Relaxed structures: Pnma LaCrO3(100) on Pnma CaSnO3(100)

1 cell of LaCrO3(100) on 1 of CaSnO3(100), with [001] along [001]; the film is strained by +1.9% and −0.1% in the plane and −0.6% along its normal. The learned potential PET-MAD placed the film on the substrate, for up to three pairs of terminations. DFT then relaxed up to 6 Å on each side of the interface, with the rest of the substrate held and the rest of the film rigid, and the same atoms of each slab alone.

The interface (14 Ca, 14 Cr, 14 La, 84 O and 14 Sn atoms), relaxed in r2SCAN+rVV10:
140
Lattice="5.5101 0 0 0 7.8854 0 0 0 51.2" pbc="T T F"
O 3.823 0.141 6.554
O 3.823 3.803 6.553
O 0.665 1.971 7.213
Ca 2.985 5.915 7.19
Sn 5.473 0.09 7.598
Ca 2.873 1.973 7.574
Sn 5.473 3.852 7.598
O 5.249 5.913 7.639
O 1.73 4.329 8.542
O 1.729 7.498 8.543
O 4.532 0.382 9.355
O 4.531 3.558 9.352
Ca 0.1 5.914 10.041
O 2.195 1.971 10.065
Sn 2.762 0.019 10.313
Sn 2.761 3.922 10.313
O 3.309 5.913 10.478
Ca 5.467 1.971 10.708
O 1.115 4.371 11.484
O 1.115 7.458 11.484
O 3.842 0.425 12.038
O 3.842 3.517 12.038
Ca 2.678 5.914 12.873
O 0.57 1.971 12.961
Sn 0 0 13.179
Sn 0 3.943 13.179
O 4.94 5.914 13.396
Ca 2.832 1.971 13.485
O 1.668 4.368 14.32
O 1.668 7.46 14.32
O 4.423 0.425 14.879
O 4.423 3.517 14.879
Ca 0.077 5.914 15.714
O 2.185 1.971 15.803
Sn 2.755 0 16.02
Sn 2.755 3.943 16.02
O 3.325 5.914 16.238
Ca 5.433 1.971 16.326
O 1.087 4.368 17.161
O 1.087 7.46 17.161
O 3.842 0.425 17.72
O 3.842 3.517 17.72
O 0.57 1.971 18.644
Ca 2.678 5.914 18.555
Sn 0 0 18.862
Sn 0 3.943 18.862
O 4.94 5.914 19.079
Ca 2.832 1.971 19.168
O 1.668 4.368 20.003
O 1.668 7.46 20.003
O 4.421 0.424 20.557
O 4.422 3.519 20.557
Ca 0.07 5.914 21.385
O 2.173 1.972 21.472
Sn 2.754 3.946 21.701
Sn 2.754 7.883 21.701
Ca 5.426 1.971 21.991
O 3.325 5.915 21.958
O 1.078 4.366 22.82
O 1.077 7.463 22.819
O 3.833 0.459 23.38
O 3.833 3.484 23.38
Ca 2.663 5.914 24.35
O 0.555 1.972 24.396
Sn 5.497 3.95 24.484
Sn 5.497 7.879 24.485
O 4.948 5.915 24.725
Ca 2.83 1.972 24.907
O 1.589 4.312 25.721
O 1.589 7.516 25.721
O 4.354 0.354 26.152
O 4.354 3.589 26.152
La 0.049 5.914 27.229
O 2.389 1.972 27.288
Cr 2.772 3.95 27.293
Cr 2.772 7.878 27.293
O 3.152 5.914 27.441
La 0.001 1.972 27.524
O 1.23 4.202 28.504
O 1.229 7.627 28.504
O 3.978 0.28 28.842
O 3.978 3.663 28.842
La 2.748 5.914 29.916
O 0.36 1.972 30.036
Cr 0.011 3.948 30.041
Cr 0.011 7.88 30.042
O 5.179 5.914 30.068
La 2.794 1.971 30.151
O 1.546 4.219 31.235
O 1.547 7.61 31.235
O 4.304 0.266 31.555
O 4.303 3.677 31.553
La 0.038 5.914 32.641
O 2.403 1.971 32.71
Cr 2.768 0.001 32.752
Cr 2.769 3.943 32.752
O 3.133 5.915 32.795
La 5.498 1.972 32.863
O 1.237 4.211 33.956
O 1.233 7.618 33.955
O 3.988 0.268 34.269
O 3.992 3.674 34.265
O 0.378 1.972 35.43
La 2.743 5.914 35.359
Cr 0.014 0 35.47
Cr 0.013 3.943 35.471
O 5.158 5.914 35.511
La 2.793 1.972 35.582
O 1.546 4.212 36.675
O 1.547 7.616 36.674
O 4.304 0.267 36.987
O 4.3 3.676 36.984
O 2.403 1.971 38.147
La 0.038 5.914 38.078
Cr 2.768 0.001 38.189
Cr 2.769 3.943 38.189
O 3.133 5.915 38.232
La 5.498 1.972 38.3
O 1.237 4.211 39.394
O 1.233 7.618 39.392
O 4.008 0.281 39.724
O 4.011 3.66 39.722
La 2.764 5.914 40.753
Cr 0.012 3.954 40.948
Cr 0.011 7.876 40.946
O 0.349 1.972 40.969
O 5.176 5.913 40.952
La 2.853 1.972 41.092
O 1.613 4.21 42
O 1.611 7.615 42
O 4.332 0.225 42.582
O 4.33 3.719 42.583
O 2.591 1.969 43.574
Cr 2.647 4.027 43.586
La 0.098 5.917 43.592
Cr 2.646 7.805 43.586
O 3.184 5.915 43.735
La 0.203 1.973 43.806
O 1.08 4.031 44.638
O 1.077 7.796 44.638

The strained slab of Pnma LaCrO3(100) alone (14 Cr, 14 La and 42 O atoms), relaxed in r2SCAN+rVV10:
70
Lattice="5.5101 0 0 0 7.8854 0 0 0 32" pbc="T T F"
O 4.557 0.088 6.904
O 4.559 3.854 6.905
La 5.411 5.914 7.748
O 2.516 1.972 7.811
Cr 2.941 0.049 7.899
La 5.502 1.971 7.938
Cr 2.942 3.895 7.898
O 3.005 5.914 7.916
O 1.216 4.158 8.967
O 1.214 7.671 8.966
O 3.897 0.233 9.486
O 3.898 3.711 9.486
La 2.693 5.913 10.418
Cr 0.017 0.001 10.549
O 0.326 1.972 10.527
Cr 0.017 3.942 10.548
O 5.19 5.914 10.538
La 2.746 1.972 10.706
O 1.55 4.206 11.745
O 1.551 7.623 11.744
O 4.332 0.252 12.103
O 4.331 3.692 12.102
O 2.403 1.972 13.232
La 0.038 5.914 13.163
Cr 2.767 0.001 13.274
Cr 2.768 3.943 13.274
O 3.132 5.915 13.317
La 5.497 1.972 13.386
O 1.236 4.211 14.479
O 1.232 7.618 14.477
O 3.987 0.269 14.791
O 3.991 3.674 14.787
La 2.743 5.915 15.881
Cr 0.013 0 15.992
O 0.377 1.972 15.952
Cr 0.012 3.943 15.993
O 5.158 5.914 16.034
La 2.793 1.972 16.104
O 1.545 4.212 17.197
O 1.547 7.617 17.197
O 4.303 0.267 17.509
O 4.299 3.676 17.506
La 0.038 5.914 18.6
Cr 2.767 0.001 18.712
O 2.403 1.972 18.669
Cr 2.768 3.943 18.711
La 5.497 1.972 18.823
O 3.132 5.915 18.754
O 1.236 4.211 19.916
O 1.232 7.618 19.915
O 4.007 0.281 20.247
O 4.011 3.66 20.245
La 2.763 5.915 21.276
O 0.348 1.972 21.491
Cr 0.011 3.954 21.47
O 5.175 5.914 21.474
Cr 0.011 7.876 21.469
La 2.853 1.972 21.614
O 1.612 4.21 22.522
O 1.61 7.615 22.522
O 4.331 0.225 23.104
O 4.329 3.719 23.105
O 2.59 1.969 24.096
Cr 2.647 4.027 24.108
La 0.097 5.917 24.114
Cr 2.646 7.805 24.108
La 0.202 1.974 24.328
O 3.183 5.915 24.257
O 1.079 4.031 25.16
O 1.077 7.797 25.16

The interface (14 Ca, 14 Cr, 14 La, 84 O and 14 Sn atoms), relaxed in r2SCAN+rVV10:
140
Lattice="5.5101 0 0 0 7.8854 0 0 0 51.2" pbc="T T F"
O 3.823 0.141 6.527
O 3.823 3.803 6.526
O 0.665 1.971 7.185
Ca 2.985 5.915 7.162
Ca 2.873 1.973 7.547
Sn 5.473 0.09 7.571
Sn 5.473 3.852 7.57
O 5.249 5.913 7.612
O 1.73 4.329 8.515
O 1.729 7.498 8.516
O 4.532 0.382 9.327
O 4.531 3.558 9.325
O 2.195 1.971 10.037
Ca 0.1 5.914 10.014
Sn 2.762 0.019 10.286
Sn 2.761 3.922 10.286
O 3.309 5.913 10.451
Ca 5.467 1.971 10.681
O 1.115 4.371 11.457
O 1.115 7.458 11.457
O 3.842 0.425 12.01
O 3.842 3.517 12.01
Ca 2.678 5.914 12.845
O 0.57 1.971 12.934
Sn 0 0 13.151
Sn 0 3.943 13.151
O 4.94 5.914 13.369
Ca 2.832 1.971 13.457
O 1.668 4.368 14.293
O 1.668 7.46 14.293
O 4.423 0.425 14.852
O 4.423 3.517 14.852
Ca 0.077 5.914 15.687
O 2.185 1.971 15.775
Sn 2.755 0 15.993
Sn 2.755 3.943 15.993
O 3.325 5.914 16.21
Ca 5.433 1.971 16.299
O 1.087 4.368 17.134
O 1.087 7.46 17.134
O 3.842 0.425 17.693
O 3.842 3.517 17.693
Ca 2.678 5.914 18.528
O 0.57 1.971 18.617
Sn 0 0 18.834
Sn 0 3.943 18.834
Ca 2.832 1.971 19.14
O 4.94 5.914 19.052
O 1.668 4.368 19.975
O 1.668 7.46 19.975
O 4.421 0.424 20.529
O 4.421 3.519 20.53
O 2.173 1.972 21.444
Ca 0.07 5.914 21.357
Sn 2.754 3.946 21.674
Sn 2.753 7.883 21.674
O 3.325 5.915 21.931
Ca 5.426 1.971 21.963
O 1.077 4.365 22.792
O 1.077 7.463 22.792
O 3.833 0.459 23.352
O 3.833 3.485 23.353
Ca 2.663 5.914 24.322
O 0.555 1.972 24.368
Sn 5.497 3.95 24.457
Sn 5.496 7.879 24.457
O 4.948 5.915 24.697
Ca 2.829 1.972 24.88
O 1.589 4.313 25.693
O 1.588 7.516 25.694
O 4.354 0.354 26.124
O 4.354 3.59 26.125
La 0.049 5.914 27.202
O 2.389 1.972 27.26
Cr 2.772 3.95 27.265
Cr 2.771 7.878 27.266
O 3.151 5.915 27.414
La 0.001 1.972 27.496
O 1.228 4.202 28.476
O 1.228 7.627 28.476
O 3.977 0.28 28.814
O 3.977 3.663 28.815
La 2.747 5.915 29.888
O 0.359 1.972 30.008
Cr 0.01 3.949 30.014
O 5.178 5.915 30.041
Cr 0.01 7.88 30.014
La 2.793 1.972 30.124
O 1.545 4.219 31.208
O 1.546 7.61 31.207
O 4.303 0.266 31.527
O 4.303 3.678 31.526
La 0.037 5.914 32.613
Cr 2.767 0.001 32.724
O 2.402 1.972 32.682
Cr 2.768 3.943 32.724
La 5.497 1.972 32.836
O 3.132 5.915 32.767
O 1.236 4.211 33.929
O 1.232 7.618 33.927
O 3.987 0.269 34.241
O 3.991 3.674 34.237
La 2.742 5.915 35.331
Cr 0.013 0.001 35.442
O 0.377 1.972 35.402
Cr 0.012 3.943 35.443
O 5.157 5.914 35.484
La 2.792 1.972 35.554
O 1.545 4.212 36.647
O 1.546 7.617 36.647
O 4.303 0.267 36.959
O 4.299 3.676 36.956
O 2.402 1.972 38.119
La 0.037 5.914 38.05
Cr 2.767 0.001 38.162
Cr 2.768 3.943 38.161
O 3.132 5.915 38.204
La 5.497 1.972 38.273
O 1.236 4.211 39.366
O 1.232 7.618 39.364
O 4.048 0.294 39.567
O 3.984 3.634 39.726
La 2.718 6.002 40.842
O 0.311 1.981 40.936
Cr 0.029 3.943 40.863
O 5.136 5.84 40.933
Cr 5.493 7.844 40.88
La 2.797 1.948 41.009
O 1.607 4.129 41.979
O 4.024 0.169 42.07
O 1.294 7.591 42.256
O 4.266 3.701 42.74
Cr 2.605 4.006 43.608
La 0.063 5.851 43.585
O 2.528 1.732 43.709
La 0.162 1.879 43.657
O 2.955 5.951 43.678
Cr 3.158 7.841 43.709
O 1.074 3.964 44.627
O 4.797 7.857 44.665

The strained slab of Pnma LaCrO3(100) alone (14 Cr, 14 La and 42 O atoms), relaxed in r2SCAN+rVV10:
70
Lattice="5.5101 0 0 0 7.8854 0 0 0 32" pbc="T T F"
O 4.545 0.088 6.873
O 4.547 3.855 6.874
La 5.4 5.914 7.714
O 2.503 1.972 7.782
Cr 2.929 0.048 7.867
La 5.49 1.972 7.906
Cr 2.93 3.895 7.866
O 2.995 5.914 7.885
O 1.206 4.159 8.935
O 1.205 7.671 8.932
O 3.888 0.234 9.454
O 3.889 3.709 9.454
La 2.686 5.914 10.387
Cr 0.009 0.002 10.519
O 0.321 1.972 10.497
Cr 0.01 3.943 10.518
O 5.181 5.915 10.51
La 2.74 1.972 10.678
O 1.546 4.207 11.715
O 1.547 7.623 11.714
O 4.327 0.254 12.076
O 4.327 3.692 12.075
La 0.036 5.915 13.137
Cr 2.765 0.002 13.248
O 2.401 1.972 13.206
Cr 2.766 3.944 13.248
O 3.131 5.916 13.291
La 5.495 1.973 13.359
O 1.234 4.212 14.452
O 1.231 7.619 14.451
O 3.986 0.269 14.765
O 3.989 3.675 14.761
O 0.376 1.973 15.926
La 2.741 5.915 15.855
Cr 0.011 0.001 15.966
Cr 0.01 3.944 15.967
O 5.156 5.915 16.007
La 2.791 1.973 16.078
O 1.543 4.213 17.171
O 1.545 7.617 17.17
O 4.302 0.268 17.483
O 4.297 3.677 17.48
O 2.401 1.972 18.643
La 0.036 5.915 18.574
Cr 2.765 0.002 18.685
Cr 2.766 3.944 18.685
O 3.131 5.916 18.728
La 5.495 1.973 18.796
O 1.234 4.212 19.89
O 1.231 7.619 19.888
O 4.046 0.295 20.091
O 3.983 3.634 20.25
Cr 0.027 3.944 21.386
La 2.717 6.002 21.366
Cr 5.492 7.845 21.404
La 2.796 1.949 21.532
O 0.309 1.982 21.46
O 5.135 5.84 21.456
O 1.606 4.13 22.503
O 4.023 0.17 22.593
O 1.293 7.592 22.779
O 4.264 3.702 23.264
Cr 2.604 4.007 24.132
La 0.062 5.851 24.109
O 2.527 1.733 24.232
La 0.161 1.88 24.181
O 2.953 5.952 24.201
Cr 3.157 7.842 24.233
O 1.073 3.964 25.151
O 4.795 7.858 25.189
